Relaxed surfaces of Y2Fe17 (R-3m)

Miller indices refer to the conventional cell with roughly a = 8.5 Å, c = 12.3 Å. A slab's termination, or an adsorbate's site, needn't be the most stable one. Unless it was free, the lattice is the bulk crystal's, which may come from another functional.

A (10-11) slab (68 Fe and 8 Y atoms, net moment 179.1 μB), relaxed in r2SCAN:
76
Lattice="8.5555 0 0 0 9.6007 0 0 0 28.0068" pbc="T T F"
Fe 4.278 5.186 7.7
Y 4.278 2.27 8.717
Fe 2.15 4.55 8.668
Fe 6.405 4.55 8.668
Y 0 6.959 8.705
Fe 2.117 9.266 8.676
Fe 6.439 9.266 8.676
Fe 1.17 2.048 9.006
Fe 7.386 2.048 9.006
Fe 3.068 6.856 9.017
Fe 5.488 6.856 9.017
Fe 4.278 8.98 9.827
Fe 0 4.135 9.871
Fe 4.278 4.758 10.226
Fe 0 9.548 10.151
Fe 2.498 0.998 10.794
Fe 6.058 0.998 10.794
Fe 2.126 3.389 10.82
Fe 6.429 3.389 10.82
Fe 1.755 5.793 10.837
Fe 6.801 5.793 10.837
Fe 2.139 8.186 10.819
Fe 6.417 8.186 10.819
Fe 0 1.971 11.458
Fe 4.278 6.805 11.452
Fe 4.278 2.643 11.783
Fe 0 7.442 11.805
Fe 3.024 4.672 12.684
Fe 5.532 4.672 12.684
Fe 1.253 9.475 12.672
Fe 7.303 9.475 12.672
Fe 2.131 2.242 13.007
Fe 6.424 2.242 13.007
Y 0 4.576 12.99
Fe 2.147 7.054 13.017
Fe 6.409 7.054 13.017
Y 4.278 9.387 12.976
Fe 0 1.478 14.004
Fe 4.278 6.288 14.003
Fe 2.131 0.711 14.989
Fe 6.424 0.711 14.989
Y 4.278 3.189 15.017
Fe 2.146 5.524 14.999
Fe 6.409 5.524 14.999
Y 0 7.979 15.03
Fe 1.254 3.093 15.322
Fe 7.302 3.093 15.322
Fe 3.025 7.891 15.335
Fe 5.531 7.891 15.335
Fe 4.278 0.323 16.201
Fe 0 5.122 16.224
Fe 4.278 5.794 16.548
Fe 0 0.96 16.554
Fe 2.523 1.973 17.17
Fe 6.033 1.973 17.17
Fe 2.151 4.376 17.187
Fe 6.404 4.376 17.187
Fe 1.78 6.767 17.213
Fe 6.776 6.767 17.213
Fe 2.139 9.18 17.188
Fe 6.416 9.18 17.188
Fe 0 3.007 17.781
Fe 4.278 7.818 17.856
Fe 4.278 3.63 18.136
Fe 0 8.386 18.18
Fe 1.21 0.909 18.989
Fe 7.346 0.909 18.989
Fe 3.108 5.717 19.001
Fe 5.448 5.717 19.001
Y 4.278 0.806 19.302
Fe 2.128 3.215 19.339
Fe 6.428 3.215 19.339
Y 0 5.496 19.29
Fe 2.161 8.1 19.331
Fe 6.395 8.1 19.331
Fe 0 2.58 20.307

A (11-23) slab (68 Fe and 8 Y atoms, net moment 179.8 μB), relaxed in r2SCAN with the first 27 atoms held:
76
Lattice="6.4298 0 0 -0.7378 13.6818 0 0 0 27.6703" pbc="T T F"
Fe 1.617 3.342 12.247
Y 1.208 10.197 12.298
Fe 4.469 10.181 12.253
Y 3.746 1.116 12.407
Fe 2.477 5.657 12.352
Fe 5.323 12.498 12.352
Fe 0.485 1.133 12.451
Fe 3.337 7.971 12.457
Fe 5.692 3.308 13.22
Fe 4.929 5.974 13.21
Fe 0.928 7.312 13.22
Fe 3.288 12.007 13.582
Fe 0.879 13.003 13.733
Fe 5.323 8.485 13.835
Fe 3.337 3.967 13.937
Fe 0.928 4.964 14.088
Fe 3.288 9.658 14.45
Fe 5.717 10.997 14.46
Fe 4.954 13.662 14.45
Fe 4.469 2.156 15.219
Fe 0.879 8.999 15.213
Y 1.208 2.172 15.264
Fe 5.323 4.473 15.318
Fe 1.739 11.314 15.318
Fe -0.253 6.79 15.417
Y 3.008 6.773 15.373
Fe 2.599 13.628 15.423
Fe 5.004 0.631 7.789
Fe 2.363 1.616 7.859
Fe -0.33 10.916 7.905
Fe 0.029 2.294 8.538
Fe 4.044 12.031 8.574
Fe 0.102 13.352 8.579
Fe 5.212 4.524 9.294
Fe -0.321 6.808 9.344
Fe 1.591 11.341 9.347
Y 1.939 4.596 9.36
Y 3.643 9.084 9.429
Fe 2.529 13.68 9.425
Fe 4.083 2.316 9.483
Fe 0.327 9.194 9.564
Fe 5.671 11.322 10.24
Fe 5.724 0.31 10.285
Fe 1.685 1.677 10.257
Fe 4.09 6.333 10.668
Fe 1.586 7.363 10.775
Fe 6.067 2.843 10.859
Fe 3.333 11.979 10.98
Fe 0.939 12.996 11.145
Fe 4.012 3.994 11.47
Fe 0.032 5.342 11.474
Fe 5.682 8.004 11.454
Fe 4.969 8.96 16.227
Fe 4.184 11.637 16.189
Fe 0.207 12.981 16.193
Fe 3.271 3.984 16.533
Fe 0.873 5.008 16.728
Fe 5.318 0.443 16.807
Fe 2.644 9.613 16.878
Fe 0.124 10.652 16.991
Fe 3.259 1.609 17.396
Fe 5.643 2.961 17.381
Fe 4.942 5.662 17.435
Fe 3.849 7.791 18.114
Y 0.638 7.886 18.119
Fe 0.874 0.963 18.175
Fe 1.674 3.29 18.246
Fe 4.54 10.198 18.304
Y 2.285 12.376 18.308
Fe 2.654 5.594 18.361
Fe 5.442 12.455 18.381
Fe 4.927 1.024 19.124
Fe 4.108 3.549 19.089
Fe -0.021 4.893 19.089
Fe 2.596 1.631 19.8
Fe 0.033 2.616 19.89

A (11-20) slab (51 Fe and 6 Y atoms, net moment 135 μB), relaxed in r2SCAN with the first 19 atoms held:
57
Lattice="6.4298 0 0 1.4757 9.4866 0 0 0 26.8814" pbc="T T F"
Fe 4.764 1.388 11.928
Fe 3.141 8.098 11.928
Fe 0.738 4.743 12.45
Fe 2.355 0.901 12.81
Fe 0.369 2.372 12.815
Fe 4.813 3.842 12.819
Fe 3.093 5.644 12.819
Fe 1.107 7.115 12.815
Fe 5.551 8.586 12.81
Fe 0 0 13.18
Fe 2.404 3.355 13.702
Fe 5.502 6.131 13.702
Fe 1.223 1.476 14.954
Y 4.484 1.523 14.954
Fe 6.405 3.828 14.954
Fe 3.953 4.743 14.954
Fe 1.5 5.658 14.954
Y 3.421 7.964 14.954
Fe 6.683 8.011 14.954
Fe 2.481 3.464 7.665
Fe 5.424 6.023 7.665
Fe 0 0 8.191
Fe 2.405 0.979 8.56
Fe 0.509 2.378 8.598
Fe 4.827 3.849 8.586
Fe 3.079 5.637 8.586
Fe 7.396 7.109 8.598
Fe 5.501 8.507 8.56
Fe 0.738 4.743 8.951
Fe 4.84 1.354 9.411
Fe 3.066 8.133 9.411
Fe 3.215 0 10.652
Fe 0.786 0.91 10.701
Y 2.715 3.23 10.67
Fe 5.953 3.239 10.67
Fe 1.952 6.248 10.67
Y 5.19 6.257 10.67
Fe 7.12 8.576 10.701
Fe 2.398 3.363 16.199
Fe 5.508 6.123 16.199
Fe 0 0 16.668
Fe 2.372 0.914 17.108
Fe 6.78 2.375 17.063
Fe 4.801 3.851 17.142
Fe 3.104 5.635 17.142
Fe 1.126 7.111 17.063
Fe 5.533 8.573 17.108
Fe 0.738 4.743 17.433
Fe 4.734 1.355 18.053
Fe 3.171 8.131 18.053
Fe 0.78 0.884 19.012
Fe 7.125 8.603 19.012
Y 2.62 3.239 19.122
Y 5.285 6.248 19.122
Fe 5.983 3.138 19.179
Fe 1.923 6.349 19.179
Fe 3.215 0 19.361

A (10-11) slab (34 Fe and 4 Y atoms, net moment 89.1 μB), relaxed in r2SCAN with the first 13 atoms held:
38
Lattice="6.4298 0 0 -0.7378 6.3873 0 0 0 27.0186" pbc="T T F"
Fe 0.928 0.85 11.698
Fe 4.954 5.368 11.698
Y 3.008 3.049 11.995
Fe -0.253 3.084 12.027
Fe 2.599 6.285 12.027
Fe 5.323 0.986 13.015
Fe 0.879 2.075 14.003
Y 0.47 5.311 14.035
Fe 3.731 5.276 14.003
Fe 3.288 1.123 14.333
Fe 4.954 2.992 14.333
Fe 2.599 3.414 15.21
Fe 5.717 0.636 15.579
Fe 1.62 1.388 7.712
Y 1.215 4.647 7.733
Fe 4.499 4.618 7.712
Fe 4.092 0.482 8.017
Fe 5.683 2.267 8.017
Fe 3.334 2.758 8.859
Fe -0.712 6.364 9.185
Fe 2.479 0.655 9.835
Fe 0.924 2.532 9.83
Fe 5.325 3.849 9.835
Fe 3.283 5.179 9.83
Fe 4.949 1.32 10.469
Fe 0.875 4.95 10.811
Fe 1.736 1.315 16.197
Fe 0.195 3.189 16.195
Fe 4.585 4.512 16.197
Fe 2.546 5.827 16.195
Fe 4.175 2.009 16.806
Fe 0.161 5.586 17.152
Fe 0.113 1.509 18.001
Fe 4.206 6.101 18.001
Y 2.288 3.691 18.336
Fe 2.578 0.568 18.362
Fe 5.424 3.761 18.362
Fe 4.49 1.728 19.302

A (21-34) slab (85 Fe and 10 Y atoms, net moment 225.6 μB), relaxed in r2SCAN with the first 39 atoms held:
95
Lattice="6.4298 0 0 -1.4757 19.5648 0 0 0 27.2427" pbc="T T F"
Fe 2.477 6.041 11.547
Fe 1.617 3.738 11.794
Fe 3.288 12.504 11.8
Fe 0.879 13.512 11.798
Fe 0.928 7.809 12.154
Fe 0.485 1.584 12.331
Y 3.746 1.561 12.289
Fe 4.929 6.485 12.347
Fe 4.954 14.272 12.407
Fe 5.323 9.062 12.584
Fe 4.585 18.844 12.584
Fe 5.692 3.851 12.761
Fe -0.713 11.639 12.821
Fe 3.731 16.539 12.838
Y 0.47 16.562 12.879
Fe 3.288 10.314 13.014
Fe 3.337 4.611 13.37
Fe 0.928 5.619 13.368
Fe 2.599 14.386 13.375
Fe 1.739 12.082 13.621
Fe 0.879 9.779 13.868
Fe 2.551 18.545 13.875
Fe 0.141 19.553 13.873
Fe 0.19 13.85 14.228
Fe -0.253 7.626 14.405
Y 3.008 7.603 14.364
Fe 4.192 12.526 14.422
Fe 5.692 0.748 14.482
Fe 5.323 5.321 14.658
Fe 4.585 15.103 14.658
Fe 4.954 9.893 14.835
Fe 4.469 3.015 14.912
Fe 4.979 17.68 14.895
Y 1.208 3.038 14.953
Fe 2.551 16.356 15.089
Fe 3.337 0.862 15.449
Fe 2.599 10.653 15.444
Fe 0.19 11.661 15.442
Fe 1.001 18.123 15.696
Fe 2.329 1.409 7.74
Fe 4.93 0.401 7.775
Fe 0.014 2.108 8.324
Fe -0.633 19.171 8.726
Y 1.964 4.456 8.778
Fe 5.235 4.464 8.759
Fe 3.492 17.85 8.927
Fe 4.086 2.315 9.226
Fe 3.288 0.005 9.509
Fe 0.828 17.273 9.747
Fe 4.097 6.486 9.8
Fe 1.642 7.424 9.763
Fe 1.696 1.779 10.11
Fe 5.74 0.46 10.319
Fe 5.688 8.168 10.339
Fe -0.377 15.138 10.342
Y 2.859 15.056 10.315
Fe 6.076 3.039 10.514
Fe 5.367 12.742 10.511
Fe 0.031 5.621 10.708
Fe 4.969 17.35 10.677
Fe 4.47 10.495 10.78
Y 1.176 10.57 10.837
Fe 4.023 4.28 10.939
Fe 3.325 8.356 11.317
Fe 2.607 18.105 11.274
Fe 0.21 19.139 11.312
Fe 3.274 5.017 15.925
Fe 0.881 6.041 15.933
Fe 0.163 15.805 15.91
Fe 0.931 0.335 16.312
Y 2.299 13.6 16.415
Fe -0.987 13.681 16.467
Fe 3.435 18.574 16.494
Fe 4.97 6.804 16.563
Fe 5.315 1.578 16.742
Fe 4.552 11.398 16.75
Fe 5.657 4.171 16.926
Fe 3.896 9.013 16.892
Fe 4.2 16.001 16.893
Y 0.567 9.135 17.039
Fe 3.267 2.826 17.158
Fe 2.62 6.931 17.448
Fe 1.838 16.709 17.501
Fe -0.628 17.707 17.467
Fe 1.685 4.608 17.731
Fe 0.862 2.319 18.02
Fe 0.165 6.368 18.318
Y 3.022 0.108 18.474
Fe 6.16 0.144 18.526
Fe 4.109 5.065 18.515
Fe 4.538 7.575 18.808
Fe 3.738 17.5 18.77
Fe 4.921 2.504 18.951
Fe -0.047 4.243 19.449
Fe 2.588 3.235 19.524

A (01-11) slab (85 Fe and 10 Y atoms, net moment 226.2 μB), relaxed in r2SCAN with the first 28 atoms held:
95
Lattice="8.5555 0 0 -4.2777 14.401 0 0 0 26.0259" pbc="T T F"
Fe -1.252 5.634 11.154
Fe 1.252 5.634 11.154
Fe 0 11.61 11.508
Fe 4.278 12.23 11.886
Fe 4.278 2.877 12.022
Fe 0 7.553 11.954
Fe 0 3.497 12.4
Fe -1.252 9.473 12.754
Fe 1.252 9.473 12.754
Fe 2.134 1.998 12.938
Fe 6.421 1.998 12.938
Fe 2.504 4.518 13.013
Fe 6.052 4.518 13.013
Y 4.278 9.253 12.974
Fe -2.139 11.718 13.013
Fe 2.139 11.718 13.013
Fe 2.134 7.038 13.088
Fe 6.421 7.038 13.088
Y 0 14.184 13.052
Fe -3.026 13.964 13.271
Fe 3.026 13.964 13.271
Fe 0 5.539 13.626
Fe 4.278 6.159 14.003
Fe 0 1.482 14.072
Fe 0 11.207 14.14
Fe 4.278 11.827 14.518
Fe 1.252 3.402 14.872
Fe 7.304 3.402 14.872
Fe 0 10.058 7.752
Fe 4.278 5.144 7.885
Fe 4.278 1.12 8.35
Fe 1.919 2.332 8.657
Fe 6.637 2.332 8.657
Y 0 7.041 8.72
Fe 3.027 7.112 8.67
Fe 5.528 7.112 8.67
Fe -2.091 9.416 8.715
Fe 2.091 9.416 8.715
Y 4.278 11.912 8.849
Fe -2.092 14.175 8.767
Fe 2.092 14.175 8.767
Fe 2.195 4.797 8.962
Fe 6.36 4.797 8.962
Fe -1.237 11.69 9.115
Fe 1.237 11.69 9.115
Fe 4.278 3.212 9.483
Fe 0 3.873 9.718
Fe 4.278 8.924 9.863
Fe 0 13.61 9.935
Fe 0 9.566 10.272
Fe 3.001 1.15 10.655
Fe 5.554 1.15 10.655
Y 0 0.968 10.78
Fe -2.115 8.092 10.793
Fe 2.115 8.092 10.793
Fe 2.113 3.37 10.884
Fe 6.442 3.37 10.884
Fe -2.532 10.579 10.864
Fe 2.532 10.579 10.864
Y 4.278 5.839 11.002
Fe -2.174 13.116 10.97
Fe 2.174 13.116 10.97
Y 4.278 3.193 14.981
Fe 2.105 5.661 15.148
Fe 6.45 5.661 15.148
Fe -2.102 10.324 15.058
Fe 2.102 10.324 15.058
Fe 2.103 0.927 15.211
Fe 6.453 0.927 15.211
Fe -1.741 12.853 15.163
Fe 1.741 12.853 15.163
Y 0 8.067 15.251
Fe 2.998 7.893 15.365
Fe 5.557 7.893 15.365
Fe 4.278 13.87 15.754
Fe 4.278 9.832 16.09
Fe 4.278 0.133 16.172
Fe 0 5.126 16.346
Fe 4.278 5.882 16.493
Fe -3.044 11.758 16.914
Fe 3.044 11.758 16.914
Fe 2.297 4.306 17.097
Fe 6.259 4.306 17.097
Fe 2.953 1.924 17.214
Fe 5.603 1.924 17.214
Y 0 11.542 17.179
Y 0 2.049 17.255
Fe -2.191 9.282 17.265
Fe 2.191 9.282 17.265
Fe -2.181 14.043 17.314
Fe 2.181 14.043 17.314
Fe -1.913 6.744 17.352
Fe 1.913 6.744 17.352
Fe 4.278 7.917 17.679
Fe 4.278 13.403 18.267

A (12-32) slab (85 Fe and 10 Y atoms, net moment 223.9 μB), relaxed in r2SCAN with the first 35 atoms held:
95
Lattice="9.6007 0 0 0.9883 10.6565 0 0 0 28.5286" pbc="T T F"
Fe 4.767 6.857 11.948
Fe 4.536 4.204 11.955
Fe 9.337 4.197 11.96
Fe 8.485 0.103 12.128
Fe 0.494 1.894 12.439
Fe 2.104 3.684 12.751
Fe 6.81 7.588 12.931
Fe 2.241 10.248 12.919
Fe 7.041 10.241 12.924
Fe 2.634 7.807 13.227
Fe 4.673 9.336 13.186
Y 6.994 2.502 13.258
Fe 0.988 5.798 13.497
Fe 3.388 5.505 13.715
Fe 8.189 5.505 13.715
Fe 5.789 5.212 13.932
Fe 2.104 1.674 14.243
Fe 4.143 3.203 14.202
Y 9.383 8.508 14.171
Fe 4.536 0.762 14.511
Fe 9.337 0.77 14.505
Fe 9.568 3.423 14.498
Fe 4.673 7.326 14.679
Fe 6.283 9.116 14.99
Fe 6.904 0.25 15.301
Fe 2.01 4.153 15.482
Fe 2.241 6.806 15.474
Fe 7.041 6.813 15.469
Fe 9.473 5.901 15.736
Fe 7.435 4.373 15.778
Y 3.182 9.724 15.809
Fe 5.789 2.364 16.047
Fe 3.388 2.071 16.265
Fe 8.189 2.071 16.265
Fe 0.988 1.778 16.483
Fe 1.904 10.465 7.866
Y 7.003 9.304 8.305
Fe 9.606 1.875 8.507
Fe 7.155 1.543 8.557
Fe 2.415 1.658 8.705
Fe 4.796 1.181 9.069
Fe 4.077 10.066 9.148
Y 8.374 4.737 9.182
Fe 2.036 8.59 9.16
Fe 4.555 7.645 9.449
Fe 9.286 7.712 9.423
Fe 9.525 10.24 9.435
Fe 3.609 3.468 9.823
Fe 5.22 5.338 9.848
Fe 6.017 3.013 10.284
Fe 6.864 7.111 10.263
Fe 1.246 2.98 10.401
Fe 0.979 0.351 10.458
Fe 8.456 2.134 10.586
Fe 6.483 0.578 10.689
Y 2.208 5.946 10.73
Fe 5.776 9.278 10.924
Fe 3.375 8.915 11.17
Fe 8.174 8.925 11.191
Fe 0.984 8.622 11.391
Fe 8.945 6.598 11.602
Y 3.59 1.265 11.687
Fe 6.886 5.086 11.655
Fe 9.924 10.433 16.74
Y 4.572 5.05 16.753
Fe 7.898 8.89 16.775
Fe 4.793 -0.001 17.022
Fe 5.531 7.978 17.044
Fe 10.329 7.994 17.001
Fe 9.507 3.883 17.208
Fe 1.509 5.664 17.53
Fe 3.107 7.468 17.805
Fe 6.837 0.717 18.032
Fe 2.258 3.395 18.132
Fe 7.019 3.356 18.061
Fe 2.635 0.955 18.327
Fe 4.71 2.41 18.347
Y 7.911 6.241 18.317
Fe 1.97 9.619 18.532
Fe 4.391 9.326 18.717
Fe 9.186 9.285 18.788
Fe 6.784 9.004 18.989
Y 9.373 1.635 19.252
Fe 5.098 6.942 19.256
Fe 1.013 7.276 19.402
Fe 3.049 5.563 19.453
Fe 5.377 4.474 19.578
Fe 0.648 4.789 19.577
Fe 4.769 0.424 19.724
Fe 6.474 2.155 20.089
Fe 3.091 8.036 20.361
Fe 3.147 10.548 20.473
Fe 8.122 10.513 20.537
Fe 8.505 7.995 20.649
Fe 0.943 9.462 20.803

A (10-10) slab (85 Fe and 10 Y atoms, net moment 222.9 μB), relaxed in r2SCAN:
95
Lattice="8.5555 0 0 0 12.3488 0 0 0 27.6488" pbc="T T F"
Fe 6.629 6.199 7.698
Fe 1.985 1.928 7.795
Fe 6.521 1.913 7.796
Fe 3.094 8.063 8.66
Fe 4.262 2.326 8.844
Fe 6.127 4.123 8.829
Fe 2.399 4.192 8.783
Fe 5.607 8.139 8.78
Fe 4.364 5.975 8.87
Fe 4.272 10.191 8.914
Y 8.547 8.254 8.974
Y 8.544 12.304 8.968
Fe 8.533 2.906 9.063
Fe 8.546 5.297 9.083
Fe 3.052 0.02 9.221
Fe 5.469 0.022 9.231
Fe 2.162 2.096 10.116
Fe 6.369 2.079 10.136
Fe 6.426 6.25 10.124
Fe 2.121 6.29 10.071
Fe 2.171 10.117 10.104
Fe 6.373 10.154 10.122
Fe 1.262 4.128 11.062
Fe 7.288 4.108 11.112
Fe 1.783 0.005 11.336
Fe 6.764 0.006 11.348
Y 4.267 4.199 11.324
Fe 8.553 10.41 11.277
Fe 4.268 11.155 11.337
Fe 4.263 1.203 11.366
Fe 8.552 1.916 11.391
Fe 8.549 6.17 11.421
Y 4.258 8.131 11.388
Fe 1.247 8.222 11.643
Fe 7.27 8.235 11.624
Fe 2.143 2.205 12.588
Fe 6.396 2.198 12.593
Fe 2.138 6.031 12.601
Fe 6.405 6.035 12.611
Fe 2.133 10.287 12.569
Fe 6.409 10.291 12.577
Fe 3.018 12.344 13.515
Fe 5.521 12.346 13.522
Y 8.554 0.073 13.805
Fe 4.267 2.058 13.824
Y 8.554 4.043 13.844
Fe 4.268 6.307 13.848
Fe 2.476 8.233 13.824
Fe 6.055 8.233 13.824
Fe 8.547 9.419 13.793
Fe 4.268 10.158 13.8
Fe 8.547 7.046 13.856
Fe 3.018 4.121 14.134
Fe 5.521 4.119 14.127
Fe 2.138 10.434 15.047
Fe 6.405 10.43 15.037
Fe 2.143 1.911 15.061
Fe 6.396 1.919 15.056
Fe 2.133 6.178 15.08
Fe 6.409 6.174 15.071
Fe 1.247 8.243 16.006
Fe 7.27 8.23 16.025
Fe 8.549 10.295 16.228
Fe 8.552 2.2 16.258
Fe 4.263 2.913 16.283
Fe 1.783 4.112 16.313
Fe 6.764 4.111 16.301
Fe 4.268 5.31 16.312
Y 4.258 8.334 16.26
Y 4.267 12.266 16.325
Fe 8.553 6.055 16.372
Fe 7.288 0.008 16.537
Fe 1.262 12.338 16.587
Fe 2.162 2.02 17.532
Fe 6.369 2.037 17.513
Fe 2.171 6.348 17.545
Fe 6.373 6.311 17.527
Fe 6.426 10.215 17.525
Fe 2.121 10.175 17.577
Fe 3.052 4.096 18.427
Fe 5.469 4.094 18.418
Fe 8.533 1.211 18.585
Fe 8.546 11.168 18.566
Y 8.544 4.161 18.681
Fe 4.272 6.274 18.734
Y 8.547 8.211 18.675
Fe 4.262 1.79 18.804
Fe 4.364 10.49 18.779
Fe 6.127 12.342 18.82
Fe 5.607 8.326 18.869
Fe 2.399 12.273 18.865
Fe 3.094 8.402 18.989
Fe 1.985 2.188 19.854
Fe 6.521 2.203 19.853
Fe 6.629 10.266 19.951

A (01-12) slab (51 Fe and 6 Y atoms, net moment 133.8 μB), relaxed in r2SCAN with the first 19 atoms held:
57
Lattice="6.4298 0 0 0 8.5555 0 0 0 28.6812" pbc="T T F"
Fe 5.323 2.139 12.393
Fe 5.323 6.417 12.393
Y 3.008 4.278 13.242
Fe 6.177 4.278 13.289
Fe 3.288 1.252 13.377
Fe 3.288 7.304 13.377
Fe 5.717 0 13.85
Fe 0.879 2.134 13.864
Fe 0.879 6.421 13.864
Fe 1.739 0 14.765
Fe 4.954 2.504 14.765
Fe 4.954 6.052 14.765
Fe 4.192 0 15.68
Fe 2.599 2.134 15.666
Fe 2.599 6.421 15.666
Fe 0.19 1.252 16.153
Fe 3.731 4.278 16.241
Fe 0.19 7.304 16.153
Y 0.47 4.278 16.288
Fe 6.123 2.209 7.661
Fe 6.123 6.347 7.661
Y 3.658 0 8.488
Fe 0.318 0 8.63
Fe 4.074 3.048 8.688
Fe 4.074 5.508 8.688
Fe 0.078 4.278 9.093
Fe 1.592 2.109 9.163
Fe 1.592 6.446 9.163
Fe 5.673 1.773 9.992
Fe 5.673 6.783 9.992
Fe 2.509 4.278 10.051
Fe 3.332 2.139 10.922
Fe 3.332 6.417 10.922
Fe 4.974 4.278 10.952
Fe 0.93 3.029 11.418
Fe 0.93 5.527 11.418
Fe 4.48 0 11.465
Y 1.204 0 11.554
Fe 4.584 2.136 17.144
Fe 4.584 6.419 17.144
Y 2.283 0 18.002
Fe 5.435 0 18.043
Fe 2.54 3.019 18.109
Fe 2.54 5.536 18.109
Fe 0.142 2.134 18.633
Fe 4.917 4.278 18.568
Fe 0.142 6.421 18.633
Fe 0.963 4.278 19.475
Fe 4.22 1.779 19.555
Fe 4.22 6.776 19.555
Fe 1.93 2.133 20.374
Fe 3.406 4.278 20.385
Fe 1.93 6.422 20.374
Y 6.393 0 20.841
Fe 5.75 3.059 20.822
Fe 5.75 5.496 20.822
Fe 3.119 0 20.915

A (02-21) slab (51 Fe and 6 Y atoms, net moment 135.1 μB), relaxed in r2SCAN with the first 23 atoms held:
57
Lattice="8.5555 0 0 -4.2777 8.595 0 0 0 25.9377" pbc="T T F"
Fe 4.278 4.374 10.985
Fe 2.143 0.772 11.191
Fe 6.412 0.772 11.191
Fe 0 5.067 11.198
Y 4.278 7.248 11.847
Fe -1.252 7.089 12.114
Fe 1.252 7.089 12.114
Fe 4.278 0.552 12.417
Fe -2.139 4.849 12.417
Fe 2.139 4.849 12.417
Fe 3.026 2.61 12.72
Fe 5.53 2.61 12.72
Y 0 2.451 12.987
Fe 2.143 0.332 13.643
Fe 6.412 0.332 13.643
Fe 4.278 4.632 13.635
Fe 0 5.325 13.849
Fe -2.504 6.466 14.191
Fe 2.504 6.466 14.191
Fe 0 7.607 14.533
Fe 2.134 4.005 14.739
Fe 6.421 4.005 14.739
Fe 4.278 8.3 14.747
Fe 4.278 1.906 7.749
Y 0 4.017 8.444
Fe 3.084 3.818 8.702
Fe 5.471 3.818 8.702
Fe 2.186 1.55 8.83
Fe 6.37 1.55 8.83
Fe 4.278 5.963 8.941
Fe -2.959 7.931 9.397
Fe 2.959 7.931 9.397
Y 0 7.839 9.457
Fe 0 1.372 10.005
Fe -2.132 5.681 10.109
Fe 2.132 5.681 10.109
Fe 4.278 2.058 10.341
Fe 1.756 3.201 10.62
Fe 6.799 3.201 10.62
Y 4.278 1.866 15.469
Fe 1.275 1.721 15.645
Fe 7.281 1.721 15.645
Fe 0 3.785 15.883
Fe -2.106 8.093 15.973
Fe 2.106 8.093 15.973
Fe -1.228 5.856 16.28
Fe 1.228 5.856 16.28
Y 4.278 5.715 16.468
Fe 0 0.01 17.244
Fe 2.085 3.543 17.169
Fe 6.471 3.543 17.169
Fe 0 7.926 17.261
Fe 2.349 1.101 17.832
Fe 6.207 1.101 17.832
Fe 0 2.314 17.875
Fe -2.277 7.266 18.166
Fe 2.277 7.266 18.166

A (21-31) slab (68 Fe and 8 Y atoms, net moment 180.6 μB), relaxed in r2SCAN with the first 27 atoms held:
76
Lattice="6.4298 0 0 2.2135 14.859 0 0 0 26.1544" pbc="T T F"
Fe 6.288 12.147 11.072
Fe 2.404 1.621 11.444
Y 3.421 6.395 11.572
Fe 6.683 6.44 11.585
Fe 4.568 13.873 11.591
Fe 3.879 11.427 11.777
Fe 0.369 0.424 12.01
Fe 5.502 4.28 12.243
Fe 4.813 1.834 12.429
Fe 2.699 9.267 12.435
Y 5.96 9.312 12.448
Fe 6.978 14.086 12.576
Fe 3.093 3.559 12.948
Fe 0.738 2.59 13.042
Fe 7.881 11.52 13.112
Fe 1.107 4.966 13.376
Fe 5.428 12.396 13.376
Fe 2.976 13.272 13.639
Fe 1.476 7.343 13.709
Fe 5.551 6.373 13.803
Fe 3.879 10.706 14.175
Y 2.684 0.621 14.303
Fe 5.945 0.666 14.316
Fe 3.831 8.099 14.322
Fe 3.141 5.653 14.508
Fe 1.845 9.509 14.741
Fe 6.978 13.365 14.974
Fe 7.073 8.136 7.93
Fe 4.597 9.26 7.866
Fe 0.299 1.562 8.025
Fe 0.746 3.978 8.328
Fe 4.813 2.99 8.371
Fe 2.174 9.886 8.397
Fe 3.115 7.496 8.646
Fe 3.148 4.813 8.873
Fe 7.426 12.103 8.89
Y 4.071 12.167 8.929
Fe 2.331 2.353 9.089
Fe 1.207 6.155 9.343
Fe 6.198 10.065 9.452
Y 4.499 0.223 9.738
Fe 5.505 7.566 9.652
Fe 1.21 0.2 9.756
Fe 5.556 4.969 9.835
Fe 3.828 9.332 10.204
Fe 6.384 2.42 10.406
Fe 1.465 8.342 10.37
Fe 3.952 3.313 10.622
Fe 1.825 10.735 10.688
Fe 1.509 4.176 10.937
Fe 2.207 13.102 11.017
Fe 1.94 3.504 15.177
Y 5.176 3.529 15.191
Fe 6.295 10.921 15.213
Fe 6.224 8.31 15.313
Fe 4.574 12.626 15.682
Fe 7.124 5.758 15.798
Fe 2.213 11.678 15.761
Fe 4.671 6.603 16.109
Fe 2.615 14.069 16.129
Fe 0.726 1.586 16.405
Fe 2.237 7.525 16.383
Fe 4.817 0.637 16.496
Fe 3.059 4.907 16.939
Y 4.188 9.718 17.002
Fe 7.458 9.672 17.023
Fe 3.037 2.32 17.068
Fe 4.805 14.668 17.145
Fe 0.932 3.756 17.396
Fe 6.258 7.549 17.669
Fe 5.471 5.103 17.849
Fe 3.56 12.629 17.79
Y 6.765 12.609 17.761
Fe 5.414 2.444 18.002
Fe 1.426 5.99 18.34
Fe 3.826 6.941 18.296
